Relaxed point defects in InSb2Te (P4/mmm)

Each is one defect in a periodic cell, named by the atoms that it adds and removes. Nearby atoms may have rearranged, and its site needn't be the most stable one. Unless it was free, the lattice is the bulk crystal's, which may come from another functional.

One interstitial H atom (HIn8Sb16Te8), relaxed in r2SCAN+rVV10 with the lattice free:
33
Lattice="8.8041 -0.0105 6.1889 8.8041 0.01 -6.1889 0.0002 8.7677 6.1726" pbc="T T T"
Sb 8.815 4.264 -3.102
In 4.411 0.045 0
In 13.22 0.044 0
Te 2.2 2.181 -0.013
Te 6.624 2.185 -0.003
Te 11.006 2.185 -0.003
In 8.815 4.443 -0.006
Te 6.623 6.592 -0.011
In 8.815 0.04 0.092
H 8.816 8.657 1.483
Sb 2.174 2.283 3.087
Sb 6.624 2.308 3.081
Sb 11.007 2.308 3.081
Sb 15.457 2.283 3.087
Sb 4.414 4.254 3.088
Sb 8.815 4.25 3.088
Sb 13.217 4.254 3.088
Sb 6.585 6.684 3.096
Sb 11.046 6.684 3.096
Sb 4.413 8.646 3.079
Sb 13.218 8.646 3.079
Sb 8.816 8.652 3.349
In 8.815 0.106 5.845
Te 6.627 2.17 6.176
In 4.387 4.44 6.178
In 8.815 4.421 6.18
In 13.244 4.44 6.178
Te 6.587 6.547 6.187
Te 11.043 6.547 6.187
Te 2.204 6.582 6.178
Sb 8.816 8.593 9.172
Sb 6.574 6.659 9.268
Sb 11.057 6.659 9.268

One Te vacancy (In12Sb24Te11), relaxed in r2SCAN+rVV10:
47
Lattice="-4.3766 -8.7532 -6.0965 8.7532 -4.3766 -6.0965 -8.7532 8.7532 24.386" pbc="T T T"
Sb 2.161 -10.899 -9.173
In -0.741 -8.026 -6.136
Te 6.523 -6.6 -6.094
In 8.619 -4.498 -6.081
Sb -2.136 -6.602 -3.614
Sb -0.05 -4.399 -3.082
Sb 0.005 -8.728 -3.03
Sb 2.197 -6.596 -3.035
Sb 4.402 -4.397 -3.004
Te -2.185 -6.568 0.025
In -4.419 -4.458 -0.03
In 0.006 -4.35 -0.015
Te 2.229 -2.142 -0.039
Sb -2.18 -6.605 2.947
Sb -4.419 -4.351 3.024
Sb 0.041 0.017 3.041
Sb 0.042 -4.402 3.072
Sb 2.173 -2.16 3.114
Sb -2.196 -2.148 3.149
Te 2.218 -2.188 6.05
In 4.366 -0.015 6.04
In -4.382 -4.404 6.111
In 0.043 -4.295 6.127
Te -6.565 -2.188 6.096
Te -2.192 -2.186 6.072
In 0 0 6.096
Te -2.218 2.188 6.143
In -4.366 0.015 6.153
Sb -6.574 -2.157 9.131
Sb -4.381 -0.025 9.126
Sb -2.173 2.16 9.079
Sb -4.327 -4.355 9.178
Sb -0.041 -0.017 9.152
Sb -2.24 -2.151 9.71
Te -10.899 -2.153 12.191
Te -6.517 -2.15 12.217
In -3.635 -0.727 12.233
Te -2.229 2.142 12.232
Sb -8.727 -0.014 15.189
Sb -2.174 2.153 15.223
Sb -4.402 4.397 15.197
Sb -4.403 0.014 15.294
Sb -6.538 2.146 15.27
Te -6.613 2.15 18.266
In -4.377 4.377 18.289
In -8.619 4.498 18.274
Sb -6.58 6.6 21.356
